Relaxed structures from a DFT study of an adlayer of NH2 on Hf/N-terminated HfN(100)

They can include metastable forms and reference structures, such as a clean host or a free molecule. Learned potentials proposed many of the starting structures, and made any amorphous part.

A slab (H28Hf40N54), relaxed in rev-vdW-DF2 with the first 40 atoms held:
122
Lattice="10.1277 0 0 0 10.1277 0 0 0 22.5" pbc="T T F"
N 0.01 0 6
Hf 5.074 0 6
N 3.048 1.013 6
Hf 8.112 1.013 6
Hf 1.023 2.026 6
N 6.087 2.026 6
Hf 4.061 3.038 6
N 9.125 3.038 6
N 2.035 4.051 6
Hf 7.099 4.051 6
Hf 0.01 5.064 6
N 5.074 5.064 6
Hf 3.048 6.077 6
N 8.112 6.077 6
N 1.023 7.089 6
Hf 6.087 7.089 6
N 4.061 8.102 6
Hf 9.125 8.102 6
Hf 2.035 9.115 6
N 7.099 9.115 6
Hf 0.01 0 8.265
N 5.074 0 8.265
Hf 3.048 1.013 8.265
N 8.112 1.013 8.265
N 1.023 2.026 8.265
Hf 6.087 2.026 8.265
N 4.061 3.038 8.265
Hf 9.125 3.038 8.265
Hf 2.035 4.051 8.265
N 7.099 4.051 8.265
N 0.01 5.064 8.265
Hf 5.074 5.064 8.265
N 3.048 6.077 8.265
Hf 8.112 6.077 8.265
Hf 1.023 7.089 8.265
N 6.087 7.089 8.265
Hf 4.061 8.102 8.265
N 9.125 8.102 8.265
N 2.035 9.115 8.265
Hf 7.099 9.115 8.265
Hf 4.048 3.062 10.534
N 9.129 3.052 10.544
N 1.033 7.085 10.539
Hf 5.095 10.108 10.54
N 3.035 1.013 10.588
Hf 8.125 1.017 10.621
Hf 0.977 2.025 10.552
N 6.085 2.026 10.63
Hf 7.123 4.049 10.573
N 2.025 4.052 10.605
Hf 0.028 5.077 10.574
N 5.078 5.053 10.592
Hf 3.053 6.08 10.564
N 8.122 6.083 10.634
Hf 6.088 7.085 10.582
N 4.055 8.102 10.607
Hf 9.138 8.111 10.62
Hf 2.009 9.091 10.556
N 7.11 9.114 10.572
N 0 10.121 10.602
N 4.974 0.011 12.656
N 8.176 1.149 12.733
N 1.008 1.951 12.666
N 3.951 3.057 12.676
N 7.131 4.063 12.69
N 0.07 5.094 12.707
N 3.124 6.095 12.666
N 6.008 7.008 12.68
N 9.273 8.025 12.731
N 2.022 9.151 12.682
Hf 3.035 1.02 12.882
Hf 6.098 1.992 13.023
Hf 8.144 6.137 13.038
Hf 1.951 4.041 13.1
Hf 4.063 8.086 13.07
Hf 5.096 4.982 13.212
Hf 10.075 10.094 13.212
Hf 9.148 3.123 13.504
Hf 1.165 7.035 13.524
Hf 6.987 9.095 13.666
N 5.588 3.36 14.648
N 6.473 0.807 14.764
N 0.951 3.155 14.79
N 8.604 4.853 14.758
N 2.087 5.372 14.786
N 7.452 7.246 14.776
N 2.697 7.994 14.784
N 8.685 9.531 14.843
N 5.244 8.654 14.867
N 3.455 1.298 14.989
H 0.905 2.14 14.952
H 3.062 5.638 14.977
H 2.271 8.902 15.012
N 0.861 0.204 15.13
H 4.815 2.904 15.146
H 6.656 6.681 15.105
H 7.225 1.367 15.236
N 4.931 5.762 15.197
H 4.731 9.462 15.207
H 1.806 0.555 15.31
H 6.371 3.453 15.302
H 9.322 5.332 15.307
H 9.092 8.695 15.269
H 5.642 0.859 15.351
H 3.015 2.131 15.397
H 7.787 4.767 15.369
N 8.601 2.337 15.484
H 4.629 6.674 15.529
N 0.15 7.201 15.497
H 8.211 7.221 15.469
H 8.494 0.078 15.578
H 0.794 3.602 15.696
H 1.673 5.116 15.682
H 2.904 7.523 15.666
H 5.492 8.102 15.684
H 3.639 0.665 15.77
H 9.261 1.608 15.767
H 0.507 8.088 15.872
H 0.4 0.024 16.022
H 4.917 5.108 15.978
H 8.706 3.063 16.195
H 0.505 6.53 16.185

A slab (H28Hf40N54), relaxed in rev-vdW-DF2 with the first 40 atoms held:
122
Lattice="10.1277 0 0 0 10.1277 0 0 0 22.5" pbc="T T F"
N 0.01 0 6
Hf 5.074 0 6
N 3.048 1.013 6
Hf 8.112 1.013 6
Hf 1.023 2.026 6
N 6.087 2.026 6
Hf 4.061 3.038 6
N 9.125 3.038 6
N 2.035 4.051 6
Hf 7.099 4.051 6
Hf 0.01 5.064 6
N 5.074 5.064 6
Hf 3.048 6.077 6
N 8.112 6.077 6
N 1.023 7.089 6
Hf 6.087 7.089 6
N 4.061 8.102 6
Hf 9.125 8.102 6
Hf 2.035 9.115 6
N 7.099 9.115 6
Hf 0.01 0 8.265
N 5.074 0 8.265
Hf 3.048 1.013 8.265
N 8.112 1.013 8.265
N 1.023 2.026 8.265
Hf 6.087 2.026 8.265
N 4.061 3.038 8.265
Hf 9.125 3.038 8.265
Hf 2.035 4.051 8.265
N 7.099 4.051 8.265
N 0.01 5.064 8.265
Hf 5.074 5.064 8.265
N 3.048 6.077 8.265
Hf 8.112 6.077 8.265
Hf 1.023 7.089 8.265
N 6.087 7.089 8.265
Hf 4.061 8.102 8.265
N 9.125 8.102 8.265
N 2.035 9.115 8.265
Hf 7.099 9.115 8.265
N 3.029 1.008 10.545
Hf 8.096 0.993 10.539
Hf 4.054 3.027 10.547
Hf 7.109 4.082 10.55
Hf 0.016 5.085 10.518
N 8.123 6.087 10.548
Hf 1.023 1.994 10.554
N 6.074 2.032 10.614
N 9.129 3.041 10.596
N 2.049 4.048 10.607
N 5.094 5.063 10.594
Hf 3.099 6.094 10.55
N 1.037 7.094 10.626
N 4.069 8.104 10.615
Hf 9.111 8.106 10.636
Hf 2.019 9.122 10.643
N 7.072 9.113 10.623
N 0.001 10.117 10.594
Hf 5.025 10.117 10.595
Hf 6.118 7.087 10.656
N 8.068 1.044 12.624
N 0.056 5.067 12.608
N 4.909 0.036 12.71
N 0.996 2.038 12.664
N 4.039 3.037 12.703
N 7.17 4.094 12.669
N 3.182 6.1 12.663
N 9.085 8.104 12.719
N 6.134 7.012 12.767
N 2.014 9.047 12.755
Hf 6.056 2.068 12.994
Hf 9.134 3.051 12.984
Hf 2.067 4.024 12.977
Hf 1.115 6.949 13.131
Hf 5.141 5.026 13.238
Hf 4.065 8.113 13.247
Hf 6.965 9.258 13.319
Hf 9.964 10.118 13.38
Hf 2.875 1.038 13.54
Hf 8.271 6.097 13.472
N 1.82 5.438 14.612
N 6.409 0.824 14.671
N 9.357 1.714 14.703
N 5.796 3.425 14.679
N 9.005 4.358 14.733
N 2.337 2.822 14.78
N 5.561 8.479 14.805
N 1.285 0.119 14.921
H 2.803 5.501 14.923
N 9.997 7.027 14.857
N 8.489 9.323 14.936
H 5.438 0.808 15.102
H 8.42 1.643 15.095
H 9.945 4.53 15.083
N 3.014 8.037 15.148
H 9.683 7.966 15.113
H 6.647 3.691 15.176
N 4.583 5.571 15.211
H 6.027 7.668 15.22
H 1.867 9.425 15.151
H 8.208 8.379 15.254
H 1.513 2.708 15.371
H 5.143 3.047 15.374
H 3.063 3.242 15.37
N 7.384 6.411 15.37
H 2.09 7.65 15.374
N 3.857 0.801 15.492
H 6.994 1.116 15.453
H 9.953 2.033 15.469
H 8.447 4.086 15.546
H 1.301 5.169 15.452
H 6.421 6.083 15.532
H 4.147 6.447 15.5
H 5.367 9.145 15.55
H 0.083 6.529 15.722
H 8.322 9.929 15.737
H 1.106 0.611 15.797
H 3.721 9.967 15.811
H 4.811 5.016 16.034
H 3.55 7.975 16.018
H 3.423 1.379 16.212
H 7.947 6.166 16.187

A slab (H30Hf40N55), relaxed in rev-vdW-DF2 with the first 40 atoms held:
125
Lattice="10.1277 0 0 0 10.1277 0 0 0 22.5" pbc="T T F"
N 0.01 0 6
Hf 5.074 0 6
N 3.048 1.013 6
Hf 8.112 1.013 6
Hf 1.023 2.026 6
N 6.087 2.026 6
Hf 4.061 3.038 6
N 9.125 3.038 6
N 2.035 4.051 6
Hf 7.099 4.051 6
Hf 0.01 5.064 6
N 5.074 5.064 6
Hf 3.048 6.077 6
N 8.112 6.077 6
N 1.023 7.089 6
Hf 6.087 7.089 6
N 4.061 8.102 6
Hf 9.125 8.102 6
Hf 2.035 9.115 6
N 7.099 9.115 6
Hf 0.01 0 8.265
N 5.074 0 8.265
Hf 3.048 1.013 8.265
N 8.112 1.013 8.265
N 1.023 2.026 8.265
Hf 6.087 2.026 8.265
N 4.061 3.038 8.265
Hf 9.125 3.038 8.265
Hf 2.035 4.051 8.265
N 7.099 4.051 8.265
N 0.01 5.064 8.265
Hf 5.074 5.064 8.265
N 3.048 6.077 8.265
Hf 8.112 6.077 8.265
Hf 1.023 7.089 8.265
N 6.087 7.089 8.265
Hf 4.061 8.102 8.265
N 9.125 8.102 8.265
N 2.035 9.115 8.265
Hf 7.099 9.115 8.265
Hf 4.046 3.047 10.534
Hf 5.042 10.123 10.538
N 3.021 1.015 10.555
Hf 8.121 1.018 10.592
Hf 1.006 2.011 10.619
N 6.09 2.041 10.598
N 9.133 3.041 10.558
N 2.031 4.037 10.609
Hf 7.135 4.088 10.587
Hf 0.022 5.061 10.634
N 5.099 5.069 10.565
Hf 3.074 6.065 10.593
N 8.126 6.083 10.558
N 1.038 7.08 10.612
Hf 6.109 7.085 10.64
N 4.056 8.093 10.616
Hf 9.118 8.09 10.617
Hf 2.009 9.114 10.613
N 7.083 9.123 10.635
N 10.122 10.119 10.586
N 4.886 0.026 12.608
N 4.096 3.044 12.614
N 8.133 1.082 12.694
N 1.014 1.9 12.707
N 7.145 4.099 12.69
N 0.037 5.054 12.705
N 3.188 6.06 12.688
N 6.116 7.029 12.748
N 9.148 8.089 12.695
N 1.993 9.167 12.718
Hf 6.059 2.134 12.958
Hf 4.024 8.108 13.158
Hf 3.038 1.029 13.265
Hf 2.004 3.919 13.265
Hf 5.151 5.055 13.297
Hf 1.183 6.95 13.299
Hf 6.861 9.297 13.267
Hf 9.983 10.016 13.276
Hf 9.11 3.066 13.439
Hf 8.243 6.213 13.468
N 6.181 0.847 14.598
N 5.858 3.522 14.746
N 5.405 8.471 14.745
N 3.052 2.764 14.754
N 0.638 3.109 14.805
N 1.844 5.408 14.773
N 2.567 7.9 14.78
N 8.325 9.418 14.816
H 4.054 2.86 14.856
N 8.662 4.631 14.871
N 9.895 7.041 14.889
H 5.254 0.679 15.009
H 0.793 2.116 15.01
H 6.834 3.332 15.001
H 1.971 8.702 15.018
H 2.832 5.524 15.08
H 9.711 8.021 15.112
N 0.627 0.084 15.22
N 4.587 5.712 15.248
H 6.098 7.799 15.154
H 8.17 8.489 15.238
N 3.414 0.354 15.284
H 6.861 1.283 15.258
N 8.381 2.148 15.397
N 7.3 6.742 15.374
H 1.59 0.331 15.491
H 9.005 1.349 15.536
H 7.841 4.554 15.468
H 9.432 4.848 15.495
H 6.44 6.196 15.534
H 4.445 6.683 15.525
H 5.168 9.131 15.48
H 8.065 10.093 15.533
H 5.365 3.256 15.606
H 1.291 5.236 15.609
H 2.692 7.341 15.623
H 3.435 9.529 15.637
H 2.621 2.656 15.671
H 0.546 3.568 15.711
H 10.12 6.588 15.776
H 0.093 9.957 16.05
H 3.556 0.997 16.06
H 8.682 2.787 16.136
H 4.853 5.179 16.075
H 7.911 6.57 16.174

A slab (H30Hf40N55), relaxed in rev-vdW-DF2 with the first 40 atoms held:
125
Lattice="10.1277 0 0 0 10.1277 0 0 0 22.5" pbc="T T F"
N 0.01 0 6
Hf 5.074 0 6
N 3.048 1.013 6
Hf 8.112 1.013 6
Hf 1.023 2.026 6
N 6.087 2.026 6
Hf 4.061 3.038 6
N 9.125 3.038 6
N 2.035 4.051 6
Hf 7.099 4.051 6
Hf 0.01 5.064 6
N 5.074 5.064 6
Hf 3.048 6.077 6
N 8.112 6.077 6
N 1.023 7.089 6
Hf 6.087 7.089 6
N 4.061 8.102 6
Hf 9.125 8.102 6
Hf 2.035 9.115 6
N 7.099 9.115 6
Hf 0.01 0 8.265
N 5.074 0 8.265
Hf 3.048 1.013 8.265
N 8.112 1.013 8.265
N 1.023 2.026 8.265
Hf 6.087 2.026 8.265
N 4.061 3.038 8.265
Hf 9.125 3.038 8.265
Hf 2.035 4.051 8.265
N 7.099 4.051 8.265
N 0.01 5.064 8.265
Hf 5.074 5.064 8.265
N 3.048 6.077 8.265
Hf 8.112 6.077 8.265
Hf 1.023 7.089 8.265
N 6.087 7.089 8.265
Hf 4.061 8.102 8.265
N 9.125 8.102 8.265
N 2.035 9.115 8.265
Hf 7.099 9.115 8.265
N 5.097 5.068 10.52
Hf 5.037 10.121 10.537
N 10.115 10.122 10.542
N 3.03 1.015 10.573
Hf 8.11 1.001 10.57
Hf 1.012 2.006 10.595
N 6.088 2.038 10.599
N 9.134 3.034 10.613
Hf 4.065 3.053 10.557
N 2.05 4.037 10.617
Hf 7.124 4.088 10.586
Hf 0.039 5.071 10.59
Hf 3.085 6.057 10.614
N 8.131 6.093 10.608
N 1.038 7.088 10.627
Hf 6.098 7.083 10.621
N 4.04 8.098 10.624
Hf 9.119 8.108 10.647
Hf 1.99 9.12 10.62
N 7.075 9.11 10.592
N 4.906 0.01 12.632
N 8.006 0.977 12.639
N 4.14 3.018 12.632
N 1.02 1.888 12.691
N 7.146 4.1 12.684
N 0.083 5.063 12.678
N 3.209 6.047 12.726
N 6.08 7.104 12.715
N 9.125 8.128 12.732
N 1.976 9.175 12.723
Hf 6.089 2.118 13.003
Hf 3.939 8.127 13.097
Hf 3.02 1.046 13.218
Hf 9.229 3.043 13.252
Hf 2.101 3.962 13.254
Hf 8.294 6.112 13.324
Hf 1.149 6.967 13.307
Hf 6.804 9.185 13.321
Hf 9.836 10.1 13.499
Hf 5.31 5.154 13.601
N 6.074 0.747 14.688
N 8.801 1.698 14.844
N 3.139 2.813 14.768
N 0.721 3.073 14.751
N 6.025 3.43 14.822
N 8.796 4.548 14.79
N 1.821 5.417 14.763
N 2.556 7.875 14.775
N 5.287 8.383 14.832
H 5.068 0.569 14.876
H 7.909 1.24 14.921
H 0.965 2.1 14.938
H 4.146 2.832 14.881
N 6.865 6.161 14.917
N 9.774 6.972 14.917
N 8.191 9.218 14.925
H 7.03 3.404 14.987
H 2.739 5.73 15.093
H 6.573 7.122 15.113
H 1.918 8.612 15.107
N 3.317 0.37 15.239
H 9.691 4.781 15.192
H 5.043 7.469 15.238
H 9.976 7.949 15.186
H 8.426 8.25 15.167
N 0.598 9.91 15.408
H 5.02 9.062 15.539
H 1.535 0.156 15.61
H 6.454 0.994 15.608
H 8.192 4.359 15.588
H 1.286 5.238 15.612
N 4.404 5.517 15.595
H 2.87 7.324 15.578
H 3.314 9.53 15.551
H 2.697 2.697 15.682
H 5.598 3.172 15.716
H 0.588 3.502 15.67
H 9.194 1.846 15.775
H 7.106 5.727 15.807
H 9.962 6.44 15.768
H 7.958 9.696 15.796
H 3.838 4.74 15.948
H 3.468 0.986 16.036
H 0.006 10.009 16.233
H 5.127 5.651 16.304

A slab (H30Hf40N55), relaxed in rev-vdW-DF2 with the first 40 atoms held:
125
Lattice="10.1277 0 0 0 10.1277 0 0 0 22.5" pbc="T T F"
N 0.01 0 6
Hf 5.074 0 6
N 3.048 1.013 6
Hf 8.112 1.013 6
Hf 1.023 2.026 6
N 6.087 2.026 6
Hf 4.061 3.038 6
N 9.125 3.038 6
N 2.035 4.051 6
Hf 7.099 4.051 6
Hf 0.01 5.064 6
N 5.074 5.064 6
Hf 3.048 6.077 6
N 8.112 6.077 6
N 1.023 7.089 6
Hf 6.087 7.089 6
N 4.061 8.102 6
Hf 9.125 8.102 6
Hf 2.035 9.115 6
N 7.099 9.115 6
Hf 0.01 0 8.265
N 5.074 0 8.265
Hf 3.048 1.013 8.265
N 8.112 1.013 8.265
N 1.023 2.026 8.265
Hf 6.087 2.026 8.265
N 4.061 3.038 8.265
Hf 9.125 3.038 8.265
Hf 2.035 4.051 8.265
N 7.099 4.051 8.265
N 0.01 5.064 8.265
Hf 5.074 5.064 8.265
N 3.048 6.077 8.265
Hf 8.112 6.077 8.265
Hf 1.023 7.089 8.265
N 6.087 7.089 8.265
Hf 4.061 8.102 8.265
N 9.125 8.102 8.265
N 2.035 9.115 8.265
Hf 7.099 9.115 8.265
Hf 4.053 3.047 10.533
Hf 5.042 10.117 10.537
N 10.121 10.115 10.543
N 3.03 1.011 10.576
Hf 8.114 1.001 10.563
Hf 1.008 2.004 10.602
N 6.089 2.037 10.59
N 9.138 3.036 10.602
N 2.037 4.037 10.614
Hf 7.137 4.085 10.571
Hf 0.027 5.076 10.617
N 5.098 5.072 10.575
Hf 3.07 6.072 10.583
N 8.131 6.097 10.558
N 1.028 7.094 10.628
Hf 6.11 7.083 10.633
N 4.054 8.096 10.624
Hf 1.999 9.118 10.644
N 7.08 9.109 10.608
Hf 9.119 8.106 10.684
N 4.927 0.016 12.626
N 8.016 0.998 12.638
N 4.13 3.051 12.604
N 1.016 1.886 12.695
N 7.159 4.111 12.659
N 0.05 5.077 12.7
N 3.177 6.061 12.686
N 2.008 9.166 12.744
N 6.116 7.028 12.752
N 9.089 8.137 12.763
Hf 6.108 2.123 12.989
Hf 3.036 1.023 13.219
Hf 2.047 3.935 13.248
Hf 5.138 5.051 13.238
Hf 4.006 8.097 13.177
Hf 9.204 3.059 13.266
Hf 1.168 6.965 13.316
Hf 6.852 9.248 13.294
Hf 8.231 6.156 13.497
Hf 9.856 10.11 13.547
N 6.08 0.832 14.687
N 3.112 2.769 14.739
N 5.939 3.514 14.699
N 8.806 1.7 14.843
N 0.703 3.079 14.754
N 8.748 4.504 14.85
N 1.855 5.396 14.768
N 2.569 7.869 14.808
N 5.403 8.406 14.781
H 5.093 0.563 14.868
H 7.889 1.291 14.911
H 4.107 2.904 14.853
H 6.875 3.842 14.899
N 9.873 6.986 14.916
H 0.926 2.102 14.951
N 8.238 9.289 14.952
H 2.85 5.52 15.05
H 1.926 8.627 15.09
N 3.393 0.325 15.228
N 4.581 5.66 15.219
H 6.066 7.692 15.154
H 9.716 7.962 15.182
H 8.094 8.305 15.237
H 9.626 4.804 15.254
N 7.282 6.579 15.405
N 0.67 10.005 15.425
H 4.45 6.622 15.531
H 1.623 0.202 15.628
H 6.439 1.105 15.607
H 5.537 3.249 15.605
H 1.335 5.208 15.624
H 6.402 6.068 15.56
H 2.707 7.278 15.626
H 5.183 9.027 15.556
H 3.399 9.492 15.564
H 2.68 2.669 15.658
H 0.576 3.523 15.665
H 8.17 4.296 15.664
H 9.182 1.865 15.778
H 10.117 6.509 15.786
H 7.999 9.834 15.78
H 3.559 0.961 16.005
H 4.752 5.075 16.036
H 7.895 6.379 16.197
H 0.095 10.041 16.267
